Relaxed structures: P63mc AlN(10-10) on Ibam SiSe2(010)

7 cells of AlN(10-10) on 3 of SiSe2(010), with [1-21-3] along [001]; the film is strained by +0.0% and −2.3% in the plane and +0.7% along its normal. The learned potential PET-MAD placed the film on the substrate, for up to three pairs of terminations. DFT then relaxed up to 6 Å on each side of the interface, with the rest of the substrate held and the rest of the film rigid, and the same atoms of each slab alone.

The interface (98 Al, 98 N, 48 Se and 24 Si atoms), relaxed in r2SCAN+rVV10:
268
Lattice="5.8508 0 0 0 18.0232 0 0 0 50.4" pbc="T T F"
Se 2.925 1.771 6.898
Se 5.848 4.267 6.908
Se 2.925 7.778 6.898
Se 5.848 10.275 6.908
Se 2.925 13.786 6.898
Se 5.848 16.282 6.908
Si 1.46 3.014 8.124
Si 4.387 3.014 8.128
Si 1.46 9.021 8.124
Si 4.387 9.022 8.128
Si 1.46 15.029 8.124
Si 4.387 15.03 8.128
Se 0 1.739 9.328
Se 2.922 4.278 9.337
Se 0 7.747 9.328
Se 2.922 10.286 9.337
Se 0 13.755 9.328
Se 2.922 16.293 9.337
Se 2.925 1.283 11.791
Se 0 4.725 11.791
Se 2.925 7.29 11.791
Se 0 10.733 11.791
Se 2.925 13.298 11.791
Se 0 16.741 11.791
Si 1.463 0 12.987
Si 4.388 0 12.987
Si 1.463 6.008 12.987
Si 4.388 6.008 12.987
Si 1.463 12.015 12.987
Si 4.388 12.015 12.987
Se 0 1.283 14.184
Se 2.925 4.725 14.184
Se 0 7.29 14.184
Se 2.925 10.733 14.184
Se 0 13.298 14.184
Se 2.925 16.741 14.184
Se 2.925 1.721 16.612
Se 0 4.287 16.612
Se 2.925 7.729 16.612
Se 0 10.294 16.612
Se 2.925 13.737 16.612
Se 0 16.302 16.612
Si 1.463 3.004 17.808
Si 4.388 3.004 17.808
Si 1.463 9.012 17.808
Si 4.388 9.012 17.808
Si 1.463 15.019 17.808
Si 4.388 15.019 17.808
Se 0 1.721 19.004
Se 2.925 4.287 19.004
Se 0 7.729 19.004
Se 2.925 10.294 19.004
Se 0 13.737 19.004
Se 2.925 16.302 19.004
Se 0.311 4.806 21.109
Se 2.576 1.17 21.164
Se 3.198 7.285 21.624
Se 5.79 10.71 21.618
Se 2.747 13.252 21.715
Se 5.513 16.744 21.776
Si 4.648 5.764 22.504
Si 4.092 0.297 22.62
Si 1.771 5.768 22.572
Si 1.113 0.255 22.657
Si 4.286 11.964 22.775
Si 1.355 11.916 22.95
Se 3.233 4.271 23.428
Se 5.524 1.781 23.513
Se 2.906 10.518 23.923
Se 0.258 6.717 24.018
Se 5.679 13.253 24.036
Se 2.624 17.407 24.169
N 2.207 4.183 26.448
N 3.881 6.759 26.413
N 5.567 9.336 26.412
N 3.077 14.461 26.416
N 4.757 17.041 26.41
N 0.589 1.589 26.453
N 1.374 11.913 26.488
Al 2.088 0.657 26.551
Al 5.406 5.848 26.564
Al 2.881 10.993 26.582
Al 4.59 13.54 26.588
Al 3.703 3.275 26.66
Al 1.205 8.421 26.666
Al 0.401 16.131 26.666
Al 5.118 0.619 27.236
Al 2.579 5.778 27.247
Al 4.252 8.348 27.231
Al 3.443 16.047 27.244
N 3.499 1.584 27.295
Al 0.912 3.184 27.25
N 5.155 4.181 27.292
N 0.964 6.748 27.336
N 2.646 9.328 27.317
Al 0.069 10.921 27.26
N 4.308 11.888 27.314
Al 1.768 13.495 27.267
N 0.147 14.465 27.331
N 1.836 17.035 27.335
N 5.559 0.319 29.1
Al 2.975 1.913 29.133
N 1.377 2.897 29.108
Al 4.653 4.503 29.137
N 3.052 5.476 29.102
N 4.714 8.051 29.097
Al 2.142 9.651 29.147
N 0.536 10.618 29.112
Al 3.812 12.219 29.139
N 2.218 13.203 29.118
N 3.894 15.769 29.103
Al 1.315 17.373 29.147
Al 0.461 7.07 29.152
Al 5.49 14.788 29.153
N 2.64 0.321 30.028
Al 0.068 1.91 30.009
N 4.304 2.896 30.016
Al 1.744 4.486 30.011
N 0.128 5.467 30.028
Al 3.409 7.064 30.01
N 1.796 8.046 30.027
Al 5.079 9.635 30.014
N 3.469 10.621 30.028
Al 0.906 12.209 30.012
N 5.143 13.189 30.028
Al 2.58 14.789 30.016
N 0.966 15.771 30.029
Al 4.252 17.359 30.011
Al 2.15 0.629 31.822
N 0.542 1.61 31.816
Al 3.822 3.204 31.822
N 2.214 4.185 31.816
Al 5.493 5.779 31.822
N 3.886 6.76 31.816
Al 1.314 8.353 31.822
N 5.558 9.334 31.816
Al 2.986 10.928 31.822
N 1.378 11.909 31.816
Al 4.658 13.503 31.822
N 3.05 14.484 31.816
Al 0.478 16.078 31.822
N 4.722 17.059 31.816
Al 5.076 0.628 32.73
N 3.468 1.61 32.736
Al 0.897 3.203 32.73
N 5.14 4.185 32.736
Al 2.568 5.778 32.73
N 0.961 6.76 32.736
Al 4.24 8.353 32.73
N 2.632 9.335 32.736
Al 0.061 10.927 32.73
N 4.304 11.909 32.736
Al 1.732 13.502 32.73
N 0.125 14.484 32.736
Al 3.404 16.077 32.73
N 1.797 17.059 32.736
N 5.558 0.323 34.522
Al 2.986 1.916 34.528
N 1.378 2.897 34.522
Al 4.658 4.491 34.528
N 3.05 5.472 34.522
Al 0.478 7.066 34.528
N 4.722 8.047 34.522
Al 2.15 9.641 34.528
N 0.542 10.622 34.522
Al 3.822 12.215 34.528
N 2.214 13.197 34.522
Al 5.493 14.79 34.528
N 3.886 15.771 34.522
Al 1.314 17.365 34.528
N 2.632 0.323 35.442
Al 0.061 1.916 35.436
N 4.304 2.898 35.442
Al 1.732 4.491 35.436
N 0.125 5.472 35.442
Al 3.404 7.065 35.436
N 1.797 8.047 35.442
Al 5.076 9.64 35.436
N 3.468 10.622 35.442
Al 0.897 12.215 35.436
N 5.14 13.197 35.442
Al 2.568 14.79 35.436
N 0.961 15.771 35.442
Al 4.24 17.364 35.436
Al 2.15 0.629 37.234
N 0.542 1.61 37.228
Al 3.822 3.204 37.234
N 2.214 4.185 37.228
Al 5.493 5.779 37.234
N 3.886 6.76 37.228
Al 1.314 8.353 37.234
N 5.558 9.334 37.228
Al 2.986 10.928 37.234
N 1.378 11.909 37.228
Al 4.658 13.503 37.234
N 3.05 14.484 37.228
Al 0.478 16.078 37.234
N 4.722 17.059 37.228
Al 5.076 0.628 38.142
N 3.468 1.61 38.148
Al 0.897 3.203 38.142
N 5.14 4.185 38.148
Al 2.568 5.778 38.142
N 0.961 6.76 38.148
Al 4.24 8.353 38.142
N 2.632 9.335 38.148
Al 0.061 10.927 38.142
N 4.304 11.909 38.148
Al 1.732 13.502 38.142
N 0.125 14.484 38.148
Al 3.404 16.077 38.142
N 1.797 17.059 38.148
N 5.562 0.319 39.935
Al 2.995 1.911 39.946
N 1.383 2.894 39.935
Al 4.666 4.486 39.946
N 3.055 5.468 39.935
Al 0.487 7.06 39.946
N 4.727 8.043 39.935
Al 2.159 9.635 39.946
N 0.547 10.618 39.935
Al 3.831 12.21 39.946
N 2.219 13.193 39.935
Al 5.502 14.785 39.946
N 3.891 15.767 39.935
Al 1.323 17.359 39.946
N 2.631 0.324 40.849
Al 0.05 1.923 40.805
N 4.302 2.898 40.849
Al 1.721 4.498 40.805
N 0.123 5.473 40.849
Al 3.393 7.073 40.805
N 1.795 8.048 40.849
Al 5.064 9.648 40.805
N 3.466 10.623 40.849
Al 0.885 12.222 40.805
N 5.138 13.197 40.849
Al 2.557 14.797 40.805
N 0.959 15.772 40.849
Al 4.229 17.372 40.805
N 0.56 1.594 42.644
N 2.232 4.168 42.644
N 3.904 6.743 42.644
N 5.575 9.318 42.644
N 1.396 11.893 42.644
N 3.068 14.467 42.644
N 4.74 17.042 42.644
Al 2.171 0.617 42.718
Al 3.842 3.192 42.718
Al 5.514 5.767 42.718
Al 1.335 8.341 42.718
Al 3.007 10.916 42.718
Al 4.678 13.491 42.718
Al 0.499 16.066 42.718
Al 4.971 0.695 43.311
Al 0.791 3.269 43.311
Al 2.463 5.844 43.311
Al 4.135 8.419 43.311
Al 5.806 10.994 43.311
Al 1.627 13.568 43.311
Al 3.299 16.143 43.311
N 3.479 1.601 43.519
N 5.151 4.175 43.519
N 0.972 6.75 43.519
N 2.643 9.325 43.519
N 4.315 11.899 43.519
N 0.136 14.474 43.519
N 1.808 17.049 43.519

The strained slab of P63mc AlN(10-10) alone (98 Al and 98 N atoms), relaxed in r2SCAN+rVV10:
196
Lattice="5.8508 0 0 0 18.0232 0 0 0 30.24" pbc="T T F"
N 0.554 1.6 6.57
N 2.225 4.175 6.57
N 3.897 6.75 6.57
N 5.569 9.324 6.57
N 1.39 11.899 6.57
N 3.061 14.474 6.57
N 4.733 17.048 6.57
Al 2.043 0.691 6.783
Al 3.714 3.266 6.783
Al 5.386 5.841 6.783
Al 1.207 8.416 6.783
Al 2.879 10.99 6.783
Al 4.55 13.565 6.783
Al 0.371 16.14 6.783
Al 5.096 0.616 7.37
Al 0.917 3.19 7.37
Al 2.589 5.765 7.37
Al 4.261 8.34 7.37
Al 0.081 10.915 7.37
Al 1.753 13.489 7.37
Al 3.425 16.064 7.37
N 3.485 1.59 7.457
N 5.157 4.165 7.457
N 0.977 6.74 7.457
N 2.649 9.315 7.457
N 4.321 11.889 7.458
N 0.142 14.464 7.458
N 1.813 17.039 7.457
N 5.555 0.322 9.244
N 1.375 2.897 9.244
N 3.047 5.471 9.244
N 4.719 8.046 9.244
N 0.54 10.621 9.244
N 2.211 13.196 9.244
N 3.883 15.77 9.244
Al 2.974 1.92 9.287
Al 4.646 4.495 9.287
Al 0.467 7.069 9.287
Al 2.138 9.644 9.287
Al 3.81 12.219 9.287
Al 5.482 14.794 9.287
Al 1.302 17.368 9.287
Al 0.068 1.909 10.147
Al 1.74 4.484 10.147
Al 3.411 7.059 10.147
Al 5.083 9.633 10.147
Al 0.904 12.208 10.147
Al 2.575 14.783 10.147
Al 4.247 17.358 10.147
N 2.633 0.318 10.167
N 4.304 2.893 10.167
N 0.125 5.467 10.167
N 1.797 8.042 10.167
N 3.469 10.617 10.167
N 5.14 13.192 10.167
N 0.961 15.766 10.167
Al 2.148 0.627 11.96
N 0.54 1.608 11.954
Al 3.819 3.202 11.96
N 2.212 4.183 11.954
Al 5.491 5.777 11.96
N 3.883 6.758 11.954
Al 1.312 8.351 11.96
N 5.555 9.333 11.954
Al 2.983 10.926 11.96
N 1.376 11.907 11.954
Al 4.655 13.501 11.96
N 3.047 14.482 11.954
Al 0.476 16.076 11.96
N 4.719 17.057 11.954
Al 5.073 0.627 12.868
N 3.466 1.609 12.874
Al 0.894 3.201 12.868
N 5.137 4.183 12.874
Al 2.566 5.776 12.868
N 0.958 6.758 12.874
Al 4.237 8.351 12.868
N 2.63 9.333 12.874
Al 0.058 10.926 12.868
N 4.301 11.908 12.874
Al 1.73 13.5 12.868
N 0.122 14.482 12.874
Al 3.402 16.075 12.868
N 1.794 17.057 12.874
N 5.555 0.321 14.66
Al 2.983 1.915 14.666
N 1.376 2.896 14.66
Al 4.655 4.489 14.666
N 3.047 5.47 14.66
Al 0.476 7.064 14.666
N 4.719 8.045 14.66
Al 2.148 9.639 14.666
N 0.54 10.62 14.66
Al 3.819 12.214 14.666
N 2.212 13.195 14.66
Al 5.491 14.788 14.666
N 3.883 15.769 14.66
Al 1.312 17.363 14.666
N 2.63 0.321 15.58
Al 0.058 1.914 15.574
N 4.301 2.896 15.58
Al 1.73 4.489 15.574
N 0.122 5.471 15.58
Al 3.402 7.064 15.574
N 1.794 8.045 15.58
Al 5.073 9.638 15.574
N 3.466 10.62 15.58
Al 0.894 12.213 15.574
N 5.137 13.195 15.58
Al 2.566 14.788 15.574
N 0.958 15.77 15.58
Al 4.237 17.363 15.574
Al 2.148 0.627 17.372
N 0.54 1.608 17.366
Al 3.819 3.202 17.372
N 2.212 4.183 17.366
Al 5.491 5.777 17.372
N 3.883 6.758 17.366
Al 1.312 8.351 17.372
N 5.555 9.333 17.366
Al 2.983 10.926 17.372
N 1.376 11.907 17.366
Al 4.655 13.501 17.372
N 3.047 14.482 17.366
Al 0.476 16.076 17.372
N 4.719 17.057 17.366
Al 5.073 0.627 18.281
N 3.466 1.609 18.286
Al 0.894 3.201 18.281
N 5.137 4.183 18.286
Al 2.566 5.776 18.281
N 0.958 6.758 18.286
Al 4.237 8.351 18.281
N 2.63 9.333 18.286
Al 0.058 10.926 18.281
N 4.301 11.908 18.286
Al 1.73 13.5 18.281
N 0.122 14.482 18.286
Al 3.402 16.075 18.281
N 1.794 17.057 18.286
N 5.56 0.317 20.073
Al 2.992 1.909 20.084
N 1.381 2.892 20.073
Al 4.664 4.484 20.084
N 3.052 5.467 20.073
Al 0.485 7.059 20.084
N 4.724 8.041 20.073
Al 2.156 9.633 20.084
N 0.545 10.616 20.073
Al 3.828 12.208 20.084
N 2.217 13.191 20.073
Al 5.5 14.783 20.084
N 3.888 15.766 20.073
Al 1.321 17.358 20.084
Al 0.047 1.921 20.944
Al 1.719 4.496 20.944
Al 3.39 7.071 20.944
Al 5.062 9.646 20.944
Al 0.883 12.22 20.944
Al 2.554 14.795 20.944
Al 4.226 17.37 20.944
N 2.628 0.322 20.988
N 4.3 2.897 20.988
N 0.121 5.471 20.988
N 1.792 8.046 20.988
N 3.464 10.621 20.988
N 5.136 13.195 20.988
N 0.957 15.77 20.988
N 0.558 1.592 22.782
N 2.23 4.167 22.782
N 3.901 6.741 22.782
N 5.573 9.316 22.782
N 1.394 11.891 22.782
N 3.066 14.466 22.782
N 4.737 17.04 22.782
Al 2.168 0.615 22.857
Al 3.84 3.19 22.857
Al 5.512 5.765 22.857
Al 1.333 8.339 22.857
Al 3.004 10.914 22.857
Al 4.676 13.489 22.857
Al 0.497 16.064 22.857
Al 4.968 0.693 23.449
Al 0.789 3.268 23.449
Al 2.461 5.842 23.449
Al 4.132 8.417 23.449
Al 5.804 10.992 23.449
Al 1.625 13.567 23.449
Al 3.296 16.141 23.449
N 3.477 1.599 23.657
N 5.149 4.173 23.657
N 0.969 6.748 23.657
N 2.641 9.323 23.657
N 4.313 11.898 23.657
N 0.134 14.472 23.657
N 1.805 17.047 23.657
